Relaxed surfaces of Na2NbI6 (R-3)

Miller indices refer to the conventional cell with roughly a = 7.8 Å, c = 21.8 Å. A slab's termination, or an adsorbate's site, needn't be the most stable one. Unless it was free, the lattice is the bulk crystal's, which may come from another functional.

A (0001) slab (12 I, 4 Na and 2 Nb atoms, net moment 2 μB), relaxed in RPBE:
18
Lattice="7.5501 0 0 -3.7555 6.5608 0 0 0 24.8272" pbc="T T F"
I 5.269 0.208 6.339
I 1.104 2.155 6.334
I -2.661 4.809 6.338
Nb -0.026 0.206 8.075
Na 3.752 2.397 8.075
Na -0.009 4.575 8.071
I 2.23 0.203 9.809
I -1.146 2.163 9.81
I 2.639 4.816 9.814
I 4.886 0.44 15.017
I 1.51 2.4 15.019
I 4.896 4.349 15.014
Na -0.012 0.207 16.753
Nb 3.766 2.398 16.752
Na -0.006 4.589 16.756
I 2.636 0.448 18.493
I 6.021 2.396 18.488
I 2.646 4.355 18.49

A (0001) slab with N added as an adsorbate (12 I, 1 N, 4 Na and 2 Nb atoms, net moment 1 μB), relaxed in RPBE with the first 9 atoms held:
19
Lattice="7.5501 0 0 -3.7555 6.5608 0 0 0 24.8272" pbc="T T F"
I 5.269 0.208 5.089
I 1.104 2.155 5.084
I -2.661 4.809 5.088
Nb -0.026 0.206 6.825
Na 3.752 2.397 6.825
Na -0.009 4.575 6.821
I 2.23 0.203 8.559
I -1.146 2.163 8.56
I 2.639 4.816 8.564
I 7.01 0.515 14.049
I -0.533 4.44 14.055
I 3.584 2.478 14.195
Na 2.092 0.312 15.821
Na 2.107 4.652 15.816
Nb 6.11 2.475 15.893
N -0.098 2.473 17.066
I 4.786 0.504 17.572
I 4.796 4.455 17.57
I 0.911 2.476 18.806

A (0001) slab (12 I, 4 Na and 2 Nb atoms, net moment 2 μB), relaxed in r2SCAN+rVV10:
18
Lattice="7.5501 0 0 -3.7555 6.5608 0 0 0 24.8279" pbc="T T F"
I 5.265 0.246 7.41
I 1.164 2.094 7.397
I -2.701 4.723 7.415
Na -0.006 4.549 8.965
Nb -0.019 0.179 9.101
Na 3.76 2.369 9.178
I -1.093 2.211 10.749
I 2.248 0.101 10.766
I 2.575 4.824 10.774
I 4.833 0.392 14.079
I 1.493 2.502 14.062
I 4.96 4.34 14.053
Na -0.02 0.234 15.65
Nb 3.759 2.425 15.727
Na -0.009 4.616 15.863
I 2.577 0.51 17.431
I 6.025 2.358 17.418
I 2.686 4.441 17.413

A (01-15) slab (24 I, 8 Na and 4 Nb atoms, net moment 4 μB), relaxed in r2SCAN+rVV10:
36
Lattice="7.5792 0 0 -3.7252 12.7832 0 0 0 29.9504" pbc="T T F"
I -0.963 11.393 7.448
I 2.383 9.475 8.419
Na 3.956 12.074 8.794
I -1.057 7.967 9.425
Nb 0.154 10.518 9.859
I 5.101 0.183 10.26
I 2.876 5.64 10.759
Na 3.919 8.623 11.051
I -2.098 11.376 11.353
I 6.194 3.891 11.864
Na 0.148 6.638 11.974
I 1.225 9.573 12.313
I 2.709 2.312 12.864
Nb 3.922 4.848 13.271
I 5.157 7.359 13.656
I 6.644 0.068 14.216
Na 0.138 3.037 14.505
I 1.668 5.803 14.622
I -1.341 11.047 15.328
Na 3.915 1.031 15.446
I 4.987 4 15.734
I 2.75 9.492 16.294
Nb 3.985 12.002 16.679
I 1.343 1.756 17.086
I -0.898 7.277 17.637
Na 0.179 10.212 17.977
I 5.438 0.177 18.086
I 2.425 5.475 18.597
Na 3.987 8.228 18.899
I -2.549 11.211 19.192
I -1.049 3.884 19.69
Nb 0.173 6.333 20.092
I 1.384 8.884 20.526
Na 3.95 4.776 21.157
I -2.056 7.375 21.531
I 1.29 5.458 22.503

A (11-26) slab (30 I, 10 Na and 5 Nb atoms, net moment 5 μB), relaxed in r2SCAN+rVV10:
45
Lattice="11.0256 0 0 -5.2616 12.0027 0 0 0 28.8915" pbc="T T F"
I 1.689 3.378 7.511
I 0.267 7.047 7.459
I 3.746 6.291 9.329
Nb 1.258 5.347 9.452
Na -0.735 9.014 9.511
Na 2.608 1.403 9.612
I -1.468 4.294 9.668
I 5.752 11.766 9.813
I 7.323 8.164 9.932
I 0.564 7.207 11.539
I -1.59 11.204 11.509
I 1.97 3.574 11.609
Na -0.804 2.122 11.733
Nb -4.25 10.118 11.902
Na -2.338 6.136 11.993
I 4.206 9.049 12.19
I 5.918 4.645 12.378
I 7.412 0.988 12.48
I 0.607 0.108 13.793
I -3.229 8.441 13.926
I -1.554 4.007 14.213
Na 5.057 6.925 14.34
Nb 6.879 2.971 14.446
Na 3.439 11.021 14.551
I 4.287 1.936 14.678
I 0.7 9.505 14.966
I 2.126 5.835 15.099
I 6.347 4.955 16.411
I 7.84 1.298 16.513
I 4.291 8.896 16.701
Na -0.191 11.809 16.898
Nb 1.721 7.828 16.99
Na 3.537 3.82 17.158
I 0.763 2.369 17.282
I -0.939 6.741 17.383
I -3.093 10.738 17.353
I 1.174 9.781 18.96
I 2.744 6.18 19.078
I 4.201 1.648 19.223
Na 0.125 4.54 19.279
Nb 1.475 0.596 19.44
Na -1.793 8.932 19.381
I 4.751 11.655 19.562
I 1.044 2.565 21.38
I -2.796 10.898 21.433

A (01-18) slab (30 I, 10 Na and 5 Nb atoms, net moment 5 μB), relaxed in r2SCAN+rVV10:
45
Lattice="7.5792 0 0 0.0739 18.6806 0 0 0 28.6674" pbc="T T F"
I 6.616 8.59 7.512
I 2.413 6.61 8.115
I 6.546 4.864 8.8
Na 3.944 9.133 8.948
I 2.842 2.355 9.692
Nb 0.156 7.288 9.715
I 6.179 0.453 10.379
Na 3.933 5.217 10.511
I 1.376 9.624 10.601
Na 0.131 3.1 11.103
I 2.811 17.336 11.073
I 5.454 7.878 11.302
Nb 3.925 1.087 11.97
I 1.225 5.929 11.954
I 6.716 14.829 11.998
Na 0.193 17.715 12.732
I 5.128 3.485 12.845
I 2.49 12.924 12.823
Na 4.024 15.625 13.374
I 1.651 1.707 13.5
I 6.583 11.213 13.536
I 5.084 18.482 14.223
Nb 0.201 13.624 14.334
I 2.896 8.766 14.445
I 1.397 16.036 15.131
I 6.256 6.86 15.167
Na 3.956 11.623 15.293
I 2.779 5.083 15.822
I 5.49 14.324 15.845
Na 0.209 9.533 15.936
I 6.681 2.639 16.713
Nb 3.981 7.481 16.697
I 1.265 12.419 16.669
I 2.452 0.689 17.365
Na 0.197 5.467 17.565
I 5.169 9.912 17.594
I 6.604 17.624 18.066
Na 3.973 3.351 18.157
I 1.727 8.115 18.288
Nb 0.171 1.279 18.952
I 5.065 6.212 18.975
Na 4.036 18.115 19.719
I 1.361 3.703 19.868
I 5.494 1.958 20.553
I 1.364 18.658 21.156

A (10-17) slab (24 I, 8 Na and 4 Nb atoms, net moment 4 μB), relaxed in r2SCAN+rVV10:
36
Lattice="7.5792 0 0 -3.7632 16.5979 0 0 0 27.241" pbc="T T F"
I -2.495 15.298 7.529
I 5.334 0.442 8.079
I 1.064 2.401 8.885
Na 0.044 14.581 9.149
Nb 3.835 16.484 9.718
I 4.95 4.911 9.913
Na 3.809 2.024 10.321
I 2.759 14.048 10.526
I 1.5 6.667 10.723
Na -0.018 3.986 11.368
I -1.476 16.04 11.368
I 4.869 8.487 11.551
I 6.362 1.121 11.948
Nb 3.779 5.976 12.26
I 1.147 10.884 12.637
I 2.693 3.504 12.963
Na -0.002 8.008 13.115
I -2.301 12.633 13.457
I 6.062 5.34 13.784
Na 3.763 9.965 14.126
I 1.068 14.47 14.278
I 2.615 7.089 14.604
Nb -0.017 11.998 14.981
I 1.162 0.255 15.293
I -1.107 9.486 15.69
I 5.237 1.933 15.873
Na 3.779 13.988 15.873
I 2.261 11.306 16.518
I 1.002 3.926 16.715
Na -0.048 15.949 16.919
I -1.189 13.063 17.328
Nb -0.074 1.49 17.523
Na 3.717 3.393 18.092
I 2.697 15.572 18.356
I 2.19 0.934 19.162
I 6.256 2.675 19.712

A (11-29) slab (36 I, 12 Na and 6 Nb atoms, net moment 6 μB), relaxed in r2SCAN+rVV10:
54
Lattice="13.1053 0 0 -2.1092 13.1838 0 0 0 28.4607" pbc="T T F"
I 2.079 10.394 7.546
I 11.266 10.543 7.46
I -0.023 7.483 9.149
I 4.678 6.986 9.233
I 8.597 6.837 9.282
Na 9.046 9.896 9.389
Nb 0.074 10.388 9.499
Na 4.208 10.045 9.653
I 0.177 13.017 9.907
I 6.515 4.028 11.07
I 11.221 3.787 11.215
Na 2.182 6.83 11.194
I 2.05 3.709 11.317
Nb 6.605 6.834 11.308
Na 11 6.942 11.361
I 6.706 9.722 11.413
I 11.159 10.073 11.534
I 1.955 9.92 11.636
I -0.076 0.829 13.002
I 4.668 0.539 13.116
I 8.619 0.42 13.17
Na 8.803 3.56 13.152
Nb 0.031 3.635 13.299
I 8.522 6.738 13.341
I 4.615 6.866 13.263
Na 4.393 3.696 13.382
I 0.088 6.417 13.593
I 4.42 10.739 14.868
Na 2.223 0.275 15.079
I 9.09 10.418 15.119
Nb 6.585 0.336 15.162
I -0.107 10.289 15.197
Na 10.919 0.412 15.308
I 1.949 3.432 15.344
I 11.104 3.551 15.291
I 6.693 3.143 15.458
I 2.553 7.235 16.824
I 6.454 7.082 16.926
I 10.907 7.433 17.048
I 4.567 0.263 17.144
Na 6.613 10.213 17.1
I 8.501 0.184 17.245
Nb 11.008 10.321 17.152
Na 2.326 10.325 17.266
I -2.008 13.127 17.391
I 4.331 4.138 18.554
Na 0.299 7.111 18.807
Nb 4.434 6.767 18.962
Na 8.567 7.259 19.071
I -0.17 10.169 19.228
I 9.015 10.318 19.178
I 4.53 9.673 19.311
I 2.428 6.761 20.914
I 6.347 6.612 21

A (0001) slab with H added as an adsorbate (1 H, 12 I, 4 Na and 2 Nb atoms, net moment 1 μB), relaxed in RPBE with the first 9 atoms held:
19
Lattice="7.5501 0 0 -3.7555 6.5608 0 0 0 24.8272" pbc="T T F"
I 5.269 0.208 5.089
I 1.104 2.155 5.084
I -2.661 4.809 5.088
Nb -0.026 0.206 6.825
Na 3.752 2.397 6.825
Na -0.009 4.575 6.821
I 2.23 0.203 8.559
I -1.146 2.163 8.56
I 2.639 4.816 8.564
I 3.173 2.774 13.456
I 6.43 0.811 13.846
I -1.112 4.731 13.841
Na 1.633 0.699 15.459
Nb 5.124 2.774 15.534
Na 1.639 4.848 15.459
H 3.5 2.776 16.029
I 0.026 2.773 17.193
I 4.346 0.706 17.315
I 4.354 4.847 17.311

A (0001) slab with C added as an adsorbate (1 C, 12 I, 4 Na and 2 Nb atoms, net moment 1.8 μB), relaxed in RPBE with the first 9 atoms held:
19
Lattice="7.5501 0 0 -3.7555 6.5608 0 0 0 24.8272" pbc="T T F"
I 5.269 0.208 5.089
I 1.104 2.155 5.084
I -2.661 4.809 5.088
Nb -0.026 0.206 6.825
Na 3.752 2.397 6.825
Na -0.009 4.575 6.821
I 2.23 0.203 8.559
I -1.146 2.163 8.56
I 2.639 4.816 8.564
I 1.202 2.423 13.476
I 4.633 4.404 13.498
I 4.637 0.404 13.586
Na 7.2 0.206 15.264
Nb 3.366 2.621 15.304
Na -0.204 4.634 15.277
C 2.664 3.836 16.556
I 2.279 0.554 17.016
I 5.706 2.527 17.013
I 2.106 4.827 18.247

A (0001) slab (18 I, 6 Na and 3 Nb atoms, net moment 3 μB), relaxed in r2SCAN+rVV10 with the first 9 atoms held:
27
Lattice="7.5501 0 0 -3.7555 6.5608 0 0 0 31.4607" pbc="T T F"
I 4.983 4.32 14.043
I 4.802 0.382 14.069
I 1.493 2.533 14.054
Na -0.017 0.233 15.567
Nb 3.758 2.425 15.73
Na -0.018 4.617 15.894
I 2.533 0.53 17.418
I 6.023 2.317 17.407
I 2.714 4.468 17.392
I 5.263 0.244 7.411
I 1.159 2.096 7.396
I -2.701 4.725 7.416
Na -0.01 4.552 8.966
Nb -0.02 0.179 9.1
Na 3.761 2.368 9.176
I 2.247 0.104 10.765
I -1.096 2.209 10.75
I 2.576 4.824 10.775
I 4.939 0.026 20.685
I 1.062 2.641 20.711
I -2.281 4.746 20.695
Na 3.755 2.482 22.285
Nb -0.014 4.671 22.36
Na -0.024 0.298 22.494
I 2.666 0.125 24.045
I -1.193 2.754 24.064
I 2.253 4.606 24.05
